Relaxed point defects in In2TeSe (R3m)

Each is one defect in a periodic cell, named by the atoms that it adds and removes. Nearby atoms may have rearranged, and its site needn't be the most stable one. Unless it was free, the lattice is the bulk crystal's, which may come from another functional.

One In vacancy (In23Se12Te12, charge -1), relaxed in r2SCAN+rVV10:
47
Lattice="-8.3421 2.4082 -8.6495 -2.0855 -8.4286 -8.6495 -10.4276 1.2041 8.6495" pbc="T T T"
In -10.422 -6.03 -15.965
Te -12.238 -4.952 -13.673
Te -8.632 -4.982 -13.624
Se -6.299 -3.63 -9.886
Se -14.58 -3.6 -9.792
Se -10.436 -3.636 -9.846
Se -3.974 -7.325 -9.389
Se -8.342 0.231 -9.353
In -16.666 -4.834 -8.592
In -12.499 -4.805 -8.573
In -8.349 -4.818 -8.639
In -4.19 -4.779 -8.631
In -14.591 -1.198 -8.574
In -10.444 -1.237 -8.61
In -6.233 -1.239 -8.617
In -4.171 -4.721 -5.855
In -16.631 -4.843 -5.822
In -12.508 -4.806 -5.768
In -8.322 -4.806 -5.835
In -10.472 -1.26 -5.839
In -6.165 -1.273 -5.84
In -14.587 -1.208 -5.768
Te -8.313 0.275 -4.994
Te -8.321 -7.194 -4.335
Te -14.608 -3.618 -4.302
Te -10.393 -3.628 -4.319
Te -6.265 -3.635 -4.309
Te -2.077 -3.601 -4.324
Te -16.688 -0.009 -4.316
Te -12.496 0.02 -4.347
Te -4.157 0.001 -4.309
Se -12.505 -2.37 -1.169
Se -8.323 -2.392 -1.151
Se -4.19 -2.421 -1.161
Se -14.586 1.201 -1.185
Se -6.288 1.224 -1.215
Se -10.419 1.213 -1.116
Se -10.652 -6.142 -0.697
In -4.202 0.014 0.008
In -10.431 -3.586 0.056
In -12.526 0.011 0.068
In -8.316 0.01 0.064
In -10.422 -3.555 2.822
In -4.237 -0.013 2.776
In -12.505 0.013 2.868
In -8.321 -0.001 2.868
Te -10.409 1.208 4.328

One In vacancy (In23Se12Te12, charge -3), relaxed in r2SCAN+rVV10:
47
Lattice="-8.3421 2.4082 -8.6495 -2.0855 -8.4286 -8.6495 -10.4276 1.2041 8.6495" pbc="T T T"
In -10.458 -6.034 -15.574
Te -12.367 -4.891 -13.215
Te -8.521 -4.917 -13.248
Se -4.253 -7.182 -9.861
Se -10.446 -3.675 -9.789
Se -14.525 -3.609 -9.772
Se -6.275 -3.638 -9.825
Se -8.337 -0.073 -9.833
In -10.34 -1.199 -8.661
In -4.215 -4.904 -8.642
In -12.495 -4.83 -8.554
In -8.334 -4.817 -8.613
In -16.711 -4.746 -8.62
In -14.564 -1.185 -8.618
In -6.344 -1.22 -8.649
In -4.177 -4.854 -5.856
In -10.377 -1.184 -5.879
In -6.27 -1.215 -5.866
In -16.719 -4.786 -5.837
In -12.506 -4.818 -5.766
In -8.326 -4.806 -5.813
In -14.581 -1.187 -5.835
Te -8.32 0.148 -4.597
Te -8.308 -7.224 -4.367
Te -14.614 -3.588 -4.368
Te -10.409 -3.576 -4.365
Te -6.244 -3.613 -4.361
Te -2.093 -3.627 -4.387
Te -16.678 -0.023 -4.359
Te -12.485 0.021 -4.418
Te -4.195 0.012 -4.383
Se -10.319 -5.954 -1.175
Se -12.517 -2.405 -1.101
Se -4.154 -2.397 -1.147
Se -8.31 -2.349 -1.125
Se -14.604 1.209 -1.102
Se -10.458 1.191 -1.096
Se -6.324 1.209 -1.13
In -10.385 -3.67 0.03
In -4.119 0.067 -0.007
In -12.549 -0.015 0.091
In -8.353 0.015 0.097
In -10.425 -3.653 2.816
In -4.122 0.042 2.778
In -12.507 0.014 2.876
In -8.345 0.002 2.885
Te -10.423 1.208 4.361

One In vacancy (In23Se12Te12, charge -2, atomic moments summing to 0.7 μB), loosely relaxed in r2SCAN+rVV10:
47
Lattice="-8.3421 2.4082 -8.6495 -2.0855 -8.4286 -8.6495 -10.4276 1.2041 8.6495" pbc="T T T"
In -10.439 -6.034 -15.916
Te -12.312 -4.916 -13.451
Te -8.572 -4.949 -13.484
Se -6.296 -3.642 -9.881
Se -10.437 -3.661 -9.834
Se -14.546 -3.595 -9.804
Se -4.069 -7.264 -9.526
Se -8.33 0.105 -9.515
In -16.668 -4.787 -8.616
In -12.499 -4.814 -8.576
In -8.341 -4.819 -8.631
In -4.216 -4.809 -8.616
In -6.269 -1.255 -8.622
In -14.57 -1.189 -8.594
In -10.397 -1.243 -8.625
In -16.658 -4.822 -5.839
In -12.513 -4.809 -5.777
In -8.32 -4.805 -5.824
In -4.183 -4.771 -5.834
In -6.21 -1.255 -5.84
In -14.583 -1.204 -5.793
In -10.435 -1.244 -5.848
Te -8.323 0.215 -4.829
Te -12.493 0.014 -4.373
Te -8.331 -7.202 -4.339
Te -14.609 -3.609 -4.324
Te -10.405 -3.624 -4.334
Te -6.265 -3.623 -4.311
Te -2.078 -3.603 -4.344
Te -16.685 -0.012 -4.338
Te -4.167 0.006 -4.339
Se -8.304 -2.367 -1.152
Se -14.596 1.204 -1.152
Se -6.303 1.224 -1.193
Se -12.515 -2.39 -1.137
Se -4.164 -2.401 -1.14
Se -10.437 1.203 -1.116
Se -10.536 -6.073 -0.856
In -10.396 -3.607 0.039
In -4.182 0.048 0.019
In -12.539 -0.002 0.067
In -8.329 0.018 0.068
In -10.423 -3.589 2.813
In -4.193 0.016 2.795
In -12.516 0.006 2.858
In -8.327 0 2.866
Te -10.421 1.204 4.32

One Te vacancy (In24Se12Te11, charge -2), relaxed in r2SCAN+rVV10:
47
Lattice="-8.3421 2.4082 -8.6495 -2.0855 -8.4286 -8.6495 -10.4276 1.2041 8.6495" pbc="T T T"
In -10.231 -5.486 -14.46
Te -12.614 -4.756 -13.012
Se -4.23 -7.199 -9.89
Se -14.57 -3.586 -9.854
Se -8.363 -0.065 -9.941
Se -6.283 -3.679 -9.839
Se -10.415 -3.646 -9.815
In -10.407 -1.198 -8.675
In -16.691 -4.879 -8.633
In -4.178 -4.854 -8.615
In -12.531 -4.813 -8.635
In -8.346 -4.839 -8.581
In -14.607 -1.216 -8.601
In -8.382 2.355 -8.601
In -6.254 -1.063 -5.958
In -12.456 -4.789 -5.852
In -10.338 -1.053 -5.884
In -8.302 -4.797 -5.797
In -4.163 -4.771 -5.821
In -16.856 -4.348 -5.84
In -18.726 -2.092 -5.775
In -14.58 -1.201 -5.801
Te -1.946 -3.735 -4.496
Te -4.219 0.239 -4.539
Te -8.258 0.299 -4.538
Te -8.379 -7.254 -4.418
Te -14.511 -3.617 -4.382
Te -10.373 -3.499 -4.427
Te -6.233 -3.449 -4.435
Te -16.794 -0.188 -4.422
Te -12.473 0.044 -4.414
Se -10.444 -6.102 -1.292
Se -14.594 1.12 -1.283
Se -4.185 -2.409 -1.192
Se -12.484 -2.463 -1.104
Se -8.393 -2.453 -1.114
Se -10.442 1.176 -1.118
Se -6.318 1.195 -1.149
In -16.703 -0.019 -0.094
In -12.566 -0.04 0.036
In -4.169 0.011 -0.024
In -10.44 -3.812 0.138
In -8.37 -0.061 0.075
In -12.547 -0.012 2.828
In -4.164 0.033 2.761
In -8.393 -0.144 2.861
Te -10.437 1.213 4.234

One Te vacancy (In24Se12Te11, charge -4), relaxed in r2SCAN+rVV10:
47
Lattice="-8.3421 2.4082 -8.6495 -2.0855 -8.4286 -8.6495 -10.4276 1.2041 8.6495" pbc="T T T"
In -9.922 -5.649 -14.534
Te -12.446 -4.837 -13.082
Se -8.293 -0.206 -10.076
Se -14.413 -3.448 -10.047
Se -4.283 -7.127 -9.937
Se -10.389 -3.65 -9.828
Se -6.268 -3.72 -9.83
In -16.517 -4.989 -8.76
In -10.366 -1.164 -8.75
In -12.564 -4.769 -8.696
In -8.426 2.246 -8.661
In -4.147 -4.855 -8.587
In -8.338 -4.847 -8.595
In -17.168 -4.417 -6
In -6.226 -1.078 -5.954
In -10.333 -1.046 -5.96
In -12.6 -4.703 -5.91
In -14.649 -1.181 -5.874
In -4.113 -4.8 -5.791
In -8.329 -4.744 -5.818
In -18.787 -2.047 -5.045
Te -14.701 -3.593 -4.472
Te -10.453 -3.494 -4.493
Te -6.245 -3.477 -4.454
Te -12.481 0.028 -4.501
Te -16.705 0.053 -4.462
Te -8.285 0.159 -4.504
Te -4.261 0.259 -4.477
Te -8.334 -7.165 -4.397
Te -2.093 -3.512 -4.379
Se -14.569 0.891 -1.404
Se -10.423 -6.15 -1.224
Se -4.164 -2.322 -1.19
Se -6.329 1.204 -1.169
Se -10.489 1.176 -1.114
Se -8.496 -2.495 -0.966
Se -12.372 -2.563 -0.95
In -16.669 -0.059 -0.107
In -6.254 -3.598 -0.011
In -12.589 -0.111 0.047
In -8.393 -0.045 0.045
In -4.153 0.079 -0.01
In -10.422 -4.079 0.579
In -8.355 0.043 2.815
In -12.618 0.095 2.827
In -4.123 0.084 2.779
Te -10.459 1.311 4.19

One Se vacancy (In24Se11Te12, charge -2), loosely relaxed in r2SCAN+rVV10:
47
Lattice="-8.3421 2.4082 -8.6495 -2.0855 -8.4286 -8.6495 -10.4276 1.2041 8.6495" pbc="T T T"
In -10.389 -5.975 -14.75
Te -12.448 -4.81 -13.068
Te -8.335 -4.932 -13.026
Se -4.439 -7.124 -9.83
Se -14.404 -3.574 -9.839
Se -10.381 -3.556 -9.772
Se -6.286 -3.502 -9.808
Se -8.362 0.166 -9.749
In -16.748 -4.397 -8.752
In -12.438 -4.824 -8.589
In -8.314 -4.785 -8.616
In -10.389 -1.128 -8.575
In -16.636 -4.838 -5.926
In -4.201 -4.809 -5.868
In -14.578 -1.236 -5.857
In -12.514 -4.833 -5.801
In -8.325 -4.82 -5.824
In -10.433 -1.208 -5.777
In -6.256 -1.182 -5.842
In -12.497 2.4 -5.748
Te -1.992 -3.695 -4.531
Te -16.779 -0.112 -4.517
Te -8.395 -7.234 -4.365
Te -6.256 -3.59 -4.367
Te -4.14 -0.032 -4.395
Te -8.346 0.07 -4.445
Te -14.586 -3.616 -4.35
Te -10.415 -3.646 -4.337
Te -12.542 -0.024 -4.319
Se -10.446 1.212 -1.171
Se -12.443 -2.496 -1.079
Se -8.405 -2.52 -1.109
Se -4.141 -2.355 -1.14
Se -6.336 1.193 -1.09
Se -14.629 1.383 -1.115
In -12.39 -6.739 -0.344
In -10.354 -4.519 -0.246
In -6.229 -3.595 -0.001
In -14.624 -3.541 -0.003
In -8.423 -0.096 0.021
In -12.554 -0.013 -0.024
In -16.697 0.137 0.022
In -4.246 0.018 0.118
In -10.435 -3.864 2.55
In -8.382 -0.051 2.808
In -12.506 -0.028 2.772
Te -10.437 1.183 4.3

One Se vacancy (In24Se11Te12, charge -4), relaxed in r2SCAN+rVV10:
47
Lattice="-8.3421 2.4082 -8.6495 -2.0855 -8.4286 -8.6495 -10.4276 1.2041 8.6495" pbc="T T T"
In -10.279 -5.961 -15.014
Te -12.375 -4.866 -13.157
Te -8.325 -4.837 -13.169
Se -4.274 -7.199 -9.778
Se -6.329 -3.639 -9.75
Se -8.362 -0.181 -9.818
Se -14.553 -3.574 -9.718
Se -10.476 -3.646 -9.702
In -17.134 -4.581 -8.927
In -4.193 -4.832 -8.626
In -14.596 -1.181 -8.558
In -10.4 -1.209 -8.556
In -6.251 -1.21 -8.611
In -12.573 -4.806 -8.497
In -8.374 -4.79 -8.532
In -16.623 -4.849 -6.046
In -4.155 -4.817 -5.842
In -14.613 -1.212 -5.767
In -10.395 -1.159 -5.779
In -6.214 -1.182 -5.811
In -12.558 -4.774 -5.705
In -8.332 -4.802 -5.741
Te -1.988 -3.703 -4.471
Te -8.305 0.135 -4.487
Te -16.8 -0.089 -4.432
Te -8.332 -7.213 -4.272
Te -14.65 -3.603 -4.284
Te -10.412 -3.578 -4.279
Te -6.226 -3.604 -4.328
Te -12.515 0.035 -4.345
Te -4.183 0.018 -4.292
Se -12.668 -2.321 -1.164
Se -4.141 -2.403 -1.085
Se -8.215 -2.276 -1.114
Se -14.612 1.169 -1.14
Se -6.339 1.263 -1.071
Se -10.479 1.209 -1.013
In -11.903 -6.973 -0.757
In -10.421 -4.198 -0.728
In -4.193 0.046 0.049
In -12.616 -0.022 0.117
In -8.363 0.01 0.151
In -10.411 -3.751 2.332
In -4.148 0.039 2.842
In -12.561 -0.018 2.903
In -8.343 -0.031 2.936
Te -10.443 1.215 4.366

One Se vacancy (In24Se11Te12, charge -1, atomic moments summing to 0.6 μB), relaxed in r2SCAN+rVV10:
47
Lattice="-8.3421 2.4082 -8.6495 -2.0855 -8.4286 -8.6495 -10.4276 1.2041 8.6495" pbc="T T T"
In -10.367 -5.959 -14.562
Te -12.488 -4.795 -13.063
Te -8.334 -4.854 -12.934
Se -4.286 -7.176 -9.812
Se -14.518 -3.601 -9.826
Se -10.405 -3.567 -9.809
Se -6.27 -3.547 -9.834
Se -8.344 0.159 -9.74
In -16.816 -4.515 -8.706
In -12.473 -4.832 -8.634
In -8.33 -4.799 -8.643
In -10.408 -1.147 -8.607
In -16.715 -4.79 -5.869
In -12.505 -4.832 -5.851
In -8.328 -4.811 -5.853
In -4.189 -4.791 -5.872
In -14.587 -1.203 -5.876
In -6.254 -1.202 -5.865
In -10.438 -1.212 -5.81
Te -2.028 -3.647 -4.484
Te -16.733 -0.058 -4.462
Te -8.381 -7.224 -4.4
Te -14.589 -3.61 -4.415
Te -10.423 -3.644 -4.372
Te -6.259 -3.596 -4.384
Te -12.531 -0.011 -4.358
Te -8.34 0.035 -4.435
Te -4.153 -0.009 -4.43
Se -4.156 -2.376 -1.174
Se -10.432 1.194 -1.204
Se -12.427 -2.518 -1.1
Se -8.423 -2.536 -1.148
Se -6.307 1.185 -1.137
Se -14.625 1.342 -1.127
In -12.354 -6.875 -0.117
In -10.4 -4.302 -0.141
In -14.612 -3.572 -0.006
In -6.248 -3.604 -0.016
In -8.398 -0.097 -0.004
In -12.519 -0.022 -0.026
In -16.692 0.079 0.004
In -4.208 0.009 0.059
In -10.422 -3.766 2.667
In -12.497 -0.008 2.765
In -8.363 -0.04 2.783
In -4.162 -0.004 2.846
Te -10.421 1.197 4.262

One Se vacancy (In24Se11Te12, charge -3, atomic moments summing to 0.6 μB), relaxed in r2SCAN+rVV10:
47
Lattice="-8.3421 2.4082 -8.6495 -2.0855 -8.4286 -8.6495 -10.4276 1.2041 8.6495" pbc="T T T"
In -10.314 -5.976 -14.975
Te -12.388 -4.851 -13.15
Te -8.352 -4.893 -13.094
Se -4.362 -7.164 -9.81
Se -14.491 -3.57 -9.753
Se -6.313 -3.583 -9.787
Se -8.388 -0.069 -9.776
Se -10.441 -3.623 -9.724
In -16.991 -4.45 -8.844
In -8.342 -4.79 -8.562
In -4.203 -4.798 -8.648
In -14.561 -1.177 -8.589
In -6.277 -1.161 -8.615
In -12.519 -4.816 -8.521
In -10.409 -1.206 -8.536
In -16.654 -4.833 -5.99
In -4.184 -4.821 -5.869
In -8.328 -4.811 -5.769
In -14.588 -1.216 -5.802
In -6.239 -1.2 -5.825
In -12.487 2.412 -5.775
In -12.528 -4.808 -5.731
In -10.413 -1.206 -5.749
Te -2.005 -3.688 -4.515
Te -16.782 -0.092 -4.464
Te -8.322 0.114 -4.486
Te -4.164 -0.004 -4.362
Te -8.353 -7.228 -4.315
Te -14.628 -3.611 -4.329
Te -10.409 -3.632 -4.272
Te -6.233 -3.609 -4.339
Te -12.524 0.002 -4.316
Se -12.541 -2.415 -1.12
Se -8.277 -2.358 -1.106
Se -4.128 -2.386 -1.107
Se -10.468 1.223 -1.095
Se -6.326 1.231 -1.075
Se -14.653 1.278 -1.132
In -12.099 -6.868 -0.702
In -10.327 -4.23 -0.411
In -12.603 -0.001 0.021
In -8.39 -0.005 0.095
In -4.21 0.025 0.09
In -10.422 -3.809 2.495
In -12.541 -0.018 2.808
In -8.358 -0.032 2.879
Te -10.455 1.18 4.33

One interstitial In atom (In25Se12Te12, charge +1), relaxed in r2SCAN+rVV10:
49
Lattice="-8.3421 2.4082 -8.6495 -2.0855 -8.4286 -8.6495 -10.4276 1.2041 8.6495" pbc="T T T"
In -10.372 -6.021 -17.12
In -10.395 -6.035 -14.362
Te -12.494 -4.806 -12.975
Te -8.3 -4.78 -13.005
Se -6.265 -3.654 -9.893
Se -14.631 -3.633 -9.84
Se -10.391 -3.592 -9.829
Se -4.18 -7.294 -9.683
Se -8.296 -0.066 -9.585
In -16.724 -4.858 -8.701
In -12.498 -4.817 -8.703
In -4.197 -4.795 -8.654
In -8.32 -4.836 -8.628
In -14.709 -1.291 -8.55
In -6.146 -1.347 -8.579
In -10.422 -1.312 -8.437
In -4.279 -4.882 -5.889
In -16.714 -4.755 -5.925
In -12.503 -4.734 -5.931
In -8.336 -4.83 -5.832
In -6.273 -1.351 -5.82
In -14.639 -1.22 -5.769
In -10.42 -1.237 -5.675
In -12.514 2.395 -5.709
Te -2.105 -3.612 -4.653
Te -4.164 0.008 -4.55
Te -8.399 -7.239 -4.376
Te -14.61 -3.678 -4.408
Te -16.74 0.009 -4.366
Te -10.439 -3.691 -4.344
Te -6.256 -3.687 -4.298
Te -12.547 -0.034 -4.313
Te -8.277 -0.044 -4.331
In -2.026 -1.304 -2.631
Se -14.666 1.178 -1.264
Se -10.358 1.215 -1.265
Se -10.495 -6.091 -1.224
Se -12.524 -2.473 -1.248
Se -8.337 -2.47 -1.244
Se -6.194 1.183 -1.185
Se -4.204 -2.483 -0.964
In -12.504 -0.004 -0.229
In -10.426 -3.667 -0.069
In -8.307 -0.05 -0.072
In -4.224 -0.019 0.176
In -12.545 0.026 2.514
In -10.347 -3.66 2.71
In -8.263 -0.08 2.704
Te -10.42 1.186 4.002

One interstitial In atom (In25Se12Te12, charge +3), relaxed in r2SCAN+rVV10:
49
Lattice="-8.3421 2.4082 -8.6495 -2.0855 -8.4286 -8.6495 -10.4276 1.2041 8.6495" pbc="T T T"
In -10.448 -6.046 -14.502
Te -8.336 -4.817 -13.081
Te -12.439 -4.75 -12.975
Se -4.185 -7.29 -9.931
Se -14.602 -3.599 -9.856
Se -10.428 -3.583 -9.858
Se -6.283 -3.64 -9.895
Se -8.405 0 -9.924
In -16.687 -4.869 -8.737
In -8.351 -4.814 -8.701
In -12.501 -4.805 -8.642
In -8.389 2.367 -8.64
In -14.874 -1.362 -8.451
In -10.177 -1.334 -8.467
In -4.12 -4.962 -6.062
In -6.346 -1.117 -6.054
In -8.588 -4.942 -5.897
In -12.506 -4.793 -5.851
In -16.637 -4.63 -5.936
In -18.586 -1.275 -5.948
In -14.642 -1.222 -5.691
In -10.348 -1.226 -5.704
Te -6.248 -3.631 -4.695
Te -2.093 -3.593 -4.597
Te -4.169 -0.023 -4.573
Te -12.495 0.032 -4.427
Te -8.396 -7.219 -4.318
Te -14.591 -3.665 -4.323
Te -10.446 -3.639 -4.298
Te -16.743 0.022 -4.315
Te -8.248 0.008 -4.33
In -4.221 -2.456 -3.083
Se -12.505 -2.39 -1.304
Se -14.59 1.205 -1.302
Se -10.467 -6.051 -1.167
Se -8.336 -2.419 -1.216
Se -10.364 1.24 -1.242
Se -6.241 1.203 -1.203
Se -4.197 -2.413 -0.526
In -14.572 -3.647 -0.179
In -16.692 0.014 -0.172
In -10.47 -3.598 -0.096
In -12.473 0.028 -0.15
In -8.329 -0.01 0.005
In -4.149 0.306 0.177
In -12.41 0.071 2.615
In -8.331 -0.03 2.794
In -4.151 0.112 2.939
Te -10.428 1.204 4.217

One interstitial In atom (In25Se12Te12, charge -1), relaxed in r2SCAN+rVV10:
49
Lattice="-8.3421 2.4082 -8.6495 -2.0855 -8.4286 -8.6495 -10.4276 1.2041 8.6495" pbc="T T T"
In -10.401 -6.017 -17.212
In -10.314 -5.966 -14.427
Te -12.42 -4.712 -13.022
Te -8.366 -4.815 -12.826
Se -6.349 -3.67 -9.889
Se -4.227 -7.316 -9.753
Se -14.664 -3.595 -9.788
Se -10.431 -3.585 -9.792
Se -8.375 -0.058 -9.674
In -16.812 -4.952 -8.763
In -12.547 -4.783 -8.656
In -6.201 -1.313 -8.655
In -8.371 -4.838 -8.6
In -10.483 -1.265 -8.463
In -15.042 -1.417 -8.292
In -18.131 -1.554 -6.15
In -16.721 -4.197 -6.094
In -4.135 -4.775 -5.932
In -12.499 -4.732 -5.879
In -6.157 -1.24 -5.886
In -8.269 -4.766 -5.808
In -10.343 -1.184 -5.709
In -14.488 -1.103 -5.586
Te -1.849 -3.619 -4.858
Te -4.078 0.226 -4.761
Te -8.35 -7.187 -4.372
Te -10.401 -3.636 -4.352
Te -8.198 0.003 -4.387
Te -14.575 -3.638 -4.349
Te -6.144 -3.592 -4.348
Te -16.694 0.036 -4.265
Te -12.349 0.108 -4.245
In -2.355 -1.439 -2.735
Se -12.724 -2.333 -1.422
Se -14.688 1.094 -1.403
Se -10.537 -6.09 -1.303
Se -8.384 -2.451 -1.195
Se -10.329 1.266 -1.245
Se -6.238 1.172 -1.129
Se -4.364 -2.542 -0.824
In -12.531 0.036 -0.279
In -14.655 -3.593 -0.06
In -10.675 -3.616 -0.137
In -8.34 -0.071 0
In -4.235 -0.046 0.17
In -12.476 0.073 2.458
In -8.269 -0.068 2.785
In -4.099 0.079 2.924
Te -10.426 1.204 4.071

One interstitial In atom (In25Se12Te12, charge -3), loosely relaxed in r2SCAN+rVV10:
49
Lattice="-8.3421 2.4082 -8.6495 -2.0855 -8.4286 -8.6495 -10.4276 1.2041 8.6495" pbc="T T T"
In -10.608 -5.439 -14.471
Te -8.317 -4.689 -12.887
Te -12.643 -4.679 -12.525
Se -8.278 -0.575 -10.243
Se -3.974 -7.247 -9.888
Se -10.371 -3.849 -9.833
Se -14.612 -3.812 -9.725
Se -6.164 -3.827 -9.681
In -10.389 -1.369 -8.84
In -14.545 -1.296 -8.782
In -6.324 -1.357 -8.702
In -8.319 -4.957 -8.56
In -16.726 -4.867 -8.567
In -12.455 -4.919 -8.622
In -4.129 -5.102 -8.439
In -10.346 1.686 -7.703
In -6.195 -7.829 -6.041
In -10.427 -1.155 -6.044
In -14.538 -1.093 -6.017
In -6.359 -1.092 -5.939
In -12.501 -4.791 -5.849
In -8.459 -4.818 -5.785
In -16.809 -4.744 -5.796
In -4.24 -4.942 -5.659
Te -12.486 0.261 -4.73
Te -8.422 0.219 -4.61
Te -14.608 -3.518 -4.51
Te -6.373 -3.499 -4.455
Te -16.59 0.034 -4.455
Te -2.072 -3.587 -4.423
Te -10.509 -3.476 -4.375
Te -4.25 0.026 -4.39
Te -8.403 -7.173 -4.267
Se -4.152 -3.116 -1.655
Se -10.013 -5.799 -1.434
Se -6.546 1.323 -1.403
Se -8.322 -2.362 -1.198
Se -10.515 1.104 -1.133
Se -14.645 1.154 -1.133
Se -12.565 -2.46 -1.028
In -4.517 -0.361 -0.465
In -18.173 3.38 -0.256
In -10.372 -3.618 0.022
In -8.35 0.011 0.006
In -12.584 -0.046 0.079
In -10.384 -3.58 2.809
In -12.558 0.042 2.844
In -8.281 0.064 2.795
Te -10.427 1.223 4.255

One interstitial In atom (In25Se12Te12, charge +2, atomic moments summing to 0.6 μB), relaxed in r2SCAN+rVV10:
49
Lattice="-8.3421 2.4082 -8.6495 -2.0855 -8.4286 -8.6495 -10.4276 1.2041 8.6495" pbc="T T T"
In -10.445 -6.04 -14.504
Te -8.335 -4.814 -13.099
Te -12.435 -4.747 -12.978
Se -4.19 -7.282 -9.91
Se -14.586 -3.574 -9.872
Se -10.446 -3.565 -9.882
Se -6.286 -3.639 -9.877
Se -8.401 0 -9.908
In -16.692 -4.827 -8.762
In -8.386 -4.835 -8.735
In -12.503 -4.792 -8.645
In -8.381 2.376 -8.644
In -10.179 -1.334 -8.455
In -14.863 -1.349 -8.441
In -8.58 -4.944 -5.95
In -4.132 -4.922 -6.028
In -16.66 -4.647 -5.975
In -6.321 -1.139 -6.021
In -12.522 -4.789 -5.854
In -14.643 -1.225 -5.686
In -10.331 -1.231 -5.699
Te -6.318 -3.664 -4.704
Te -2.04 -3.623 -4.612
Te -4.159 0.027 -4.597
Te -12.484 0.032 -4.429
Te -8.406 -7.215 -4.328
Te -14.613 -3.672 -4.338
Te -10.446 -3.651 -4.32
Te -16.746 0.01 -4.324
Te -8.241 0.019 -4.33
In -4.22 -2.461 -3.02
Se -12.497 -2.4 -1.296
Se -14.588 1.212 -1.291
Se -10.486 -6.06 -1.229
Se -8.309 -2.413 -1.242
Se -10.365 1.241 -1.225
Se -6.236 1.173 -1.226
Se -4.181 -2.399 -0.381
In -14.568 -3.64 -0.147
In -10.43 -3.622 -0.125
In -16.688 0.019 -0.142
In -12.477 0.019 -0.133
In -8.32 -0.018 0.004
In -4.155 0.306 0.196
In -12.431 0.047 2.631
In -10.252 -3.686 2.661
In -8.333 -0.04 2.796
In -4.151 0.12 2.951
Te -10.435 1.203 4.201

One interstitial In atom (In25Se12Te12, charge -2, atomic moments summing to 0.6 μB), relaxed in r2SCAN+rVV10:
49
Lattice="-8.3421 2.4082 -8.6495 -2.0855 -8.4286 -8.6495 -10.4276 1.2041 8.6495" pbc="T T T"
In -10.676 -5.998 -14.538
Te -8.455 -4.809 -13.076
Te -12.584 -4.791 -12.754
Se -8.272 -0.101 -9.874
Se -14.562 -3.818 -9.759
Se -10.33 -3.652 -9.755
Se -6.183 -3.815 -9.715
In -14.603 -1.353 -8.699
In -6.28 -1.344 -8.678
In -10.48 -1.146 -8.713
In -20.092 -4.864 -8.613
In -16.668 -4.895 -8.602
In -12.402 -4.849 -8.61
In -8.339 -4.926 -8.55
In -4.019 -4.896 -8.459
In -14.567 -1.172 -5.922
In -10.528 -1.174 -5.935
In -6.389 -1.248 -5.911
In -12.523 -4.83 -5.831
In -8.48 -4.826 -5.777
In -16.767 -4.722 -5.844
In -4.178 -4.899 -5.675
Te -12.563 0.202 -4.572
Te -8.425 -0.016 -4.451
Te -4.235 -0.011 -4.497
Te -14.618 -3.58 -4.423
Te -6.346 -3.617 -4.404
Te -2.034 -3.611 -4.368
Te -16.69 -0.056 -4.434
Te -8.452 -7.186 -4.251
Te -10.536 -3.532 -4.344
Se -4.263 -3.161 -1.617
Se -9.941 -5.797 -1.444
In -4.366 -0.254 -1.401
Se -6.666 1.361 -1.373
Se -8.293 -2.353 -1.171
Se -13.86 -5.862 -1.128
Se -12.504 -2.342 -1.113
Se -14.629 1.132 -1.143
Se -10.463 1.172 -1.126
In -10.368 -3.589 -0.044
In -12.524 0.023 0.056
In -8.369 0.002 0.074
In -2.43 -0.484 0.674
In -10.446 -3.63 2.74
In -4.269 0.419 2.656
In -12.475 -0.022 2.824
In -8.341 -0.003 2.855
Te -10.444 1.204 4.305

One interstitial Te atom (In24Se12Te13, charge +2), loosely relaxed in r2SCAN+rVV10:
49
Lattice="-8.3421 2.4082 -8.6495 -2.0855 -8.4286 -8.6495 -10.4276 1.2041 8.6495" pbc="T T T"
In -10.411 -6.004 -14.652
Te -12.5 -4.926 -13.098
Te -8.445 -4.851 -13.077
Se -6.57 -3.712 -10.477
Se -4.197 -7.254 -9.856
Se -10.441 -3.629 -9.819
Se -8.329 0.015 -9.766
Se -14.565 -3.616 -9.72
In -8.302 -4.818 -8.691
In -12.479 -4.865 -8.594
In -16.686 -4.766 -8.596
In -14.559 -1.179 -8.578
In -10.459 -1.239 -8.634
Te -4.865 -3.016 -7.267
In -8.257 -4.792 -5.866
In -10.481 -1.241 -5.881
In -12.458 -4.878 -5.826
In -16.741 -4.798 -5.821
In -14.534 -1.148 -5.82
In -6.126 -1.431 -5.104
In -4.241 -4.658 -4.948
Te -16.682 0.043 -4.49
Te -8.368 0.029 -4.523
Te -8.346 -7.208 -4.402
Te -14.571 -3.603 -4.445
Te -10.395 -3.618 -4.43
Te -12.468 0.039 -4.37
Te -3.985 0.067 -4.293
Te -1.894 -3.484 -4.191
Te -6.579 -3.797 -3.75
Se -12.308 -2.283 -1.38
Se -14.432 1.303 -1.256
Se -10.359 -5.965 -1.248
Se -4.166 -2.397 -1.191
Se -10.375 1.241 -1.249
Se -6.271 1.196 -1.216
In -14.642 -3.442 -1.035
Se -8.336 -2.368 -1.05
In -16.552 -0.133 -0.778
In -12.429 -7.137 -0.079
In -10.435 -3.609 0.035
In -12.412 0.024 0.015
In -4.228 0.002 0.016
In -8.355 0.076 0.038
In -10.473 -3.637 2.813
In -12.403 0.021 2.797
In -4.235 0 2.775
In -8.362 0.092 2.798
Te -10.378 1.227 4.366
